Relaxed structures: R-3m CdCN2(01-12) on Fd-3m Si(100)

5 cells of CdCN2(01-12) on 6 of Si(100), with [4-3-11] along [01-3]; the film is strained by −2.3% and −2.8% in the plane and +3.1% along its normal. The learned potential PET-MAD placed the film on the substrate, for up to three pairs of terminations. DFT then relaxed up to 6 Å on each side of the interface, with the rest of the substrate held and the rest of the film rigid, and the same atoms of each slab alone.

The interface (35 C, 35 Cd, 12 H, 70 N and 102 Si atoms), relaxed in r2SCAN+rVV10:
254
Lattice="3.8403 7.6806 0 -7.6806 7.6806 0 0 0 57.6" pbc="T T F"
H -1.917 5.5 7.12
H 1.923 5.5 7.12
H -5.758 9.34 7.12
H -1.917 9.34 7.12
H 1.923 9.34 7.12
H -1.917 13.18 7.12
H -1.926 3.691 8.27
H -5.766 7.531 8.27
H -1.926 7.531 8.27
H 1.915 7.531 8.27
H -5.766 11.371 8.27
H -1.926 11.371 8.27
Si -1.92 2.223 8.493
Si -5.761 6.063 8.493
Si -1.92 6.063 8.493
Si 1.92 6.063 8.493
Si -5.761 9.904 8.493
Si -1.92 9.904 8.493
Si -0.001 1.896 9.785
Si -3.842 5.736 9.785
Si -0.001 5.736 9.785
Si -3.842 9.576 9.785
Si -0.001 9.576 9.785
Si -3.842 13.416 9.785
Si 0 3.818 11.141
Si -3.84 7.658 11.141
Si 0 7.658 11.141
Si -3.84 11.499 11.141
Si 0 11.499 11.141
Si -3.84 15.339 11.141
Si -1.921 3.842 12.497
Si 1.92 3.842 12.497
Si -5.761 7.683 12.497
Si -1.921 7.683 12.497
Si 1.92 7.683 12.497
Si -1.921 11.523 12.497
Si -1.92 1.92 13.852
Si -5.76 5.76 13.852
Si -1.92 5.76 13.852
Si 1.92 5.76 13.852
Si -5.76 9.601 13.852
Si -1.92 9.601 13.852
Si 0 1.92 15.21
Si -3.84 5.76 15.21
Si 0 5.76 15.21
Si -3.84 9.601 15.21
Si 0 9.601 15.21
Si -3.84 13.441 15.21
Si 0 0 16.567
Si -3.84 3.84 16.567
Si 0 3.84 16.567
Si -3.84 7.681 16.567
Si 0 7.681 16.567
Si -3.84 11.521 16.567
Si -1.92 3.84 17.925
Si 1.92 3.84 17.925
Si -5.76 7.681 17.925
Si -1.92 7.681 17.925
Si 1.92 7.681 17.925
Si -1.92 11.521 17.925
Si -1.92 1.92 19.283
Si -5.76 5.76 19.283
Si -1.92 5.76 19.283
Si 1.92 5.76 19.283
Si -5.76 9.601 19.283
Si -1.92 9.601 19.283
Si 0 1.92 20.641
Si -3.84 5.76 20.641
Si 0 5.76 20.641
Si -3.84 9.601 20.641
Si 0 9.601 20.641
Si -3.84 13.441 20.641
Si 0 0 21.998
Si -3.84 3.84 21.998
Si 0 3.84 21.998
Si -3.84 7.681 21.998
Si 0 7.681 21.998
Si -3.84 11.521 21.998
Si -1.92 3.84 23.356
Si 1.92 3.84 23.356
Si -5.76 7.681 23.356
Si -1.92 7.681 23.356
Si 1.92 7.681 23.356
Si -1.92 11.521 23.356
Si -1.92 1.92 24.714
Si -5.76 5.76 24.714
Si -1.92 5.76 24.714
Si 1.92 5.76 24.714
Si -5.76 9.601 24.714
Si -1.92 9.601 24.714
Si -3.835 5.828 26.036
Si -0.005 1.832 26.07
Si 0.005 5.733 26.072
Si -3.844 9.605 26.064
Si 0.006 9.637 26.059
Si -3.848 13.457 26.133
Si -0.048 3.746 27.367
Si -3.873 3.934 27.356
Si -3.721 7.714 27.442
Si 0.047 7.695 27.382
Si -3.917 11.491 27.442
Si -7.665 7.676 27.59
Si -1.971 3.842 28.705
Si -1.953 11.452 28.697
Si 1.809 3.812 28.795
Si -5.577 7.646 28.827
Si -1.796 7.739 28.835
Si 1.831 7.748 28.925
Si -1.243 5.731 29.928
Si 1.151 5.706 30.025
Si -2.053 13.33 30.035
Si -1.216 9.68 30.073
Si 1.208 9.757 30.087
Si -5.743 9.58 30.177
N 0.546 1.473 31.171
N -4.656 5.199 31.242
Cd -3.993 14.318 31.314
N -4.536 9.864 31.479
N -1.653 5.593 31.681
C 0.283 2.184 32.166
C -4.504 10.866 32.276
Cd -2.305 3.3 32.396
C -4.985 5.631 32.352
C -2.042 6.516 32.411
Cd 1.059 5.281 32.573
Cd -1.369 9.547 32.587
N 2.388 7.289 32.881
Cd -4.554 8.193 32.913
N -0.001 2.894 33.093
C 1.535 8.106 33.134
N -4.443 11.755 33.066
N -2.402 7.403 33.151
N -5.344 6.155 33.382
N 0.656 8.915 33.447
N -2.46 3.958 34.693
N 0.638 5.382 34.801
N -1.687 9.969 34.811
N -4.644 8.555 35.092
Cd -0.244 3.329 35.43
C -2.905 4.888 35.36
C 0.182 6.337 35.444
C -2.155 10.931 35.429
Cd -4.788 12.568 35.429
N -3.9 14.585 35.435
Cd -5.578 6.359 35.606
Cd -2.443 7.893 35.566
Cd 0.562 9.521 35.583
C -5.171 9.554 35.571
C 3.273 7.952 35.749
N -3.348 5.81 36.043
N -1.078 1.347 36.099
N -0.271 7.264 36.094
N -5.701 10.54 36.058
N -2.606 11.871 36.06
N -0.386 3.675 37.878
N -5.762 6.747 37.878
N -2.69 8.283 37.878
N 0.382 9.819 37.878
N -4.994 12.891 37.878
Cd -1.235 1.598 38.419
C -0.851 4.671 38.42
Cd -3.539 6.207 38.419
C 2.221 6.208 38.42
C -6.227 7.744 38.42
Cd -0.467 7.743 38.419
C -3.155 9.28 38.42
Cd -5.843 10.815 38.419
C -0.083 10.816 38.42
Cd -2.771 12.351 38.419
N -1.319 5.667 38.963
N 1.753 7.204 38.963
N -6.695 8.74 38.963
N -3.623 10.276 38.963
N -0.551 11.812 38.963
N -1.405 1.872 40.787
N 1.667 3.408 40.787
N -3.709 6.481 40.787
N -0.637 8.017 40.787
N -2.941 12.625 40.787
C -1.87 2.869 41.329
C 1.202 4.405 41.329
Cd -1.486 5.94 41.328
C -4.174 7.477 41.329
Cd 1.587 7.476 41.328
Cd -6.862 9.012 41.328
C -1.102 9.013 41.329
Cd -3.79 10.548 41.328
Cd -0.717 12.085 41.328
C -3.406 13.622 41.329
N -2.338 3.865 41.873
N 0.734 5.401 41.873
N -4.642 8.473 41.873
N -1.57 10.009 41.873
N -3.874 14.618 41.873
N 0.649 1.606 43.696
N -1.656 6.214 43.696
N 1.417 7.75 43.696
N -3.96 10.822 43.696
N -0.888 12.359 43.696
C 0.183 2.602 44.239
Cd -2.504 4.138 44.237
C -5.193 5.675 44.239
Cd 0.568 5.674 44.237
C -2.121 7.211 44.239
Cd -4.809 8.746 44.237
C 0.952 8.747 44.239
Cd -1.736 10.282 44.237
C -4.425 11.819 44.239
Cd -4.041 14.89 44.237
N -0.284 3.598 44.782
N -5.661 6.671 44.782
N -2.588 8.207 44.782
N 0.484 9.743 44.782
N -4.893 12.815 44.782
N -2.668 4.487 46.583
N 0.405 6.024 46.583
N 3.477 7.56 46.583
N -4.972 9.096 46.583
N -1.9 10.632 46.583
C -0.861 0.876 47.087
Cd -0.483 3.958 47.15
C -3.166 5.484 47.087
Cd 2.589 5.494 47.15
Cd -5.859 7.03 47.15
C -0.093 7.021 47.087
Cd -2.787 8.566 47.15
C -5.47 10.093 47.087
Cd 0.285 10.102 47.15
C -2.397 11.629 47.087
N -1.357 1.87 47.598
N -3.661 6.479 47.598
N -0.589 8.015 47.598
N -5.965 11.087 47.598
N -2.893 12.623 47.598
N -0.598 4.199 49.583
N 2.474 5.735 49.583
N -5.974 7.271 49.583
N -2.902 8.807 49.583
N 0.17 10.343 49.583
Cd -1.462 2.088 49.937
Cd 1.61 3.625 49.937
Cd -3.767 6.697 49.937
Cd -0.694 8.233 49.937
Cd -2.999 12.841 49.937
C -1.112 5.231 50.033
C 1.96 6.767 50.033
C -6.489 8.303 50.033
C -3.417 9.84 50.033
C -0.344 11.376 50.033
N 0.683 1.635 50.471
N -4.693 4.707 50.471
N -1.621 6.244 50.471
N 1.451 7.78 50.471
N -3.925 10.852 50.471

The strained slab of R-3m CdCN2(01-12) alone (35 C, 35 Cd and 70 N atoms), relaxed in r2SCAN+rVV10:
140
Lattice="3.8403 7.6806 0 -7.6806 7.6806 0 0 0 32" pbc="T T F"
N -1.328 5.602 6.83
N 1.744 7.138 6.83
N -6.705 8.674 6.83
N -3.633 10.21 6.83
N -0.56 11.746 6.83
C 0.472 2 7.293
C -4.904 5.072 7.293
C -1.832 6.608 7.293
C 1.24 8.144 7.293
C -4.136 11.216 7.293
Cd -2.252 3.608 7.382
Cd 0.82 5.144 7.383
Cd -4.556 8.216 7.383
Cd -1.484 9.752 7.383
Cd -3.788 14.361 7.383
N -0.042 3.026 7.764
N -5.418 6.098 7.764
N -2.346 7.634 7.764
N 0.726 9.17 7.764
N -4.65 12.242 7.764
N -2.372 3.847 9.704
N 0.7 5.383 9.704
N -4.676 8.455 9.704
N -1.604 9.991 9.704
N -3.908 14.6 9.704
Cd -0.174 3.292 10.181
C -2.867 4.836 10.229
Cd -5.55 6.364 10.181
C 0.206 6.372 10.229
Cd -2.478 7.9 10.181
C 3.278 7.909 10.229
C -5.171 9.445 10.229
Cd 0.594 9.436 10.181
C -2.099 10.981 10.229
Cd -4.782 12.508 10.181
N -1.058 1.22 10.749
N -3.363 5.828 10.749
N -0.29 7.364 10.749
N -5.667 10.437 10.749
N -2.595 11.973 10.749
N -0.372 3.651 12.551
N -5.748 6.723 12.551
N -2.676 8.259 12.551
N 0.396 9.795 12.551
N -4.98 12.867 12.551
Cd -1.221 1.574 13.092
C -0.837 4.647 13.094
Cd -3.525 6.182 13.092
C 2.235 6.183 13.094
C -6.213 7.719 13.094
Cd -0.453 7.718 13.092
C -3.141 9.256 13.094
Cd -5.829 10.791 13.092
C -0.069 10.792 13.094
Cd -2.757 12.327 13.092
N -1.305 5.643 13.637
N 1.767 7.179 13.637
N -6.681 8.715 13.637
N -3.609 10.252 13.637
N -0.537 11.788 13.637
N -1.391 1.848 15.46
N 1.681 3.384 15.46
N -3.695 6.456 15.46
N -0.623 7.992 15.46
N -2.927 12.601 15.46
C -1.856 2.845 16.003
C 1.216 4.381 16.003
Cd -1.472 5.916 16.001
C -4.16 7.453 16.003
Cd 1.601 7.452 16.001
Cd -6.848 8.988 16.001
C -1.088 8.989 16.003
Cd -3.776 10.524 16.001
Cd -0.704 12.06 16.001
C -3.392 13.598 16.003
N -2.324 3.841 16.546
N 0.748 5.377 16.546
N -4.628 8.449 16.546
N -1.556 9.985 16.546
N -3.86 14.593 16.546
N 0.663 1.582 18.369
N -1.642 6.19 18.369
N 1.431 7.726 18.369
N -3.946 10.798 18.369
N -0.874 12.334 18.369
C 0.197 2.578 18.912
Cd -2.49 4.113 18.91
Cd 0.582 5.649 18.91
C -5.179 5.651 18.912
C -2.107 7.187 18.912
Cd -4.795 8.722 18.91
C 0.966 8.723 18.912
Cd -1.722 10.258 18.91
C -4.411 11.795 18.912
Cd -4.027 14.866 18.91
N -0.27 3.574 19.455
N -5.647 6.646 19.455
N -2.575 8.182 19.455
N 0.498 9.719 19.455
N -4.879 12.791 19.455
N -2.654 4.463 21.256
N 0.419 5.999 21.256
N 3.491 7.535 21.256
N -4.958 9.072 21.256
N -1.886 10.608 21.256
C -0.847 0.852 21.761
Cd -0.469 3.933 21.823
C -3.152 5.46 21.761
Cd 2.603 5.47 21.823
Cd -5.845 7.006 21.823
C -0.079 6.996 21.761
Cd -2.773 8.542 21.823
C -5.456 10.069 21.761
Cd 0.299 10.078 21.823
C -2.383 11.605 21.761
N -1.343 1.846 22.271
N -3.647 6.455 22.271
N -0.575 7.991 22.271
N -5.951 11.063 22.271
N -2.879 12.599 22.271
N -0.584 4.175 24.256
N 2.488 5.711 24.256
N -5.96 7.247 24.256
N -2.888 8.783 24.256
N 0.184 10.319 24.256
Cd -1.448 2.064 24.61
Cd 1.624 3.6 24.61
Cd -3.753 6.673 24.61
Cd -0.68 8.209 24.61
Cd -2.985 12.817 24.61
C -1.098 5.207 24.706
C 1.974 6.743 24.706
C -6.475 8.279 24.706
C -3.403 9.815 24.706
C -0.33 11.351 24.706
N 0.697 1.611 25.144
N -4.679 4.683 25.144
N -1.607 6.219 25.144
N 1.465 7.756 25.144
N -3.911 10.828 25.144
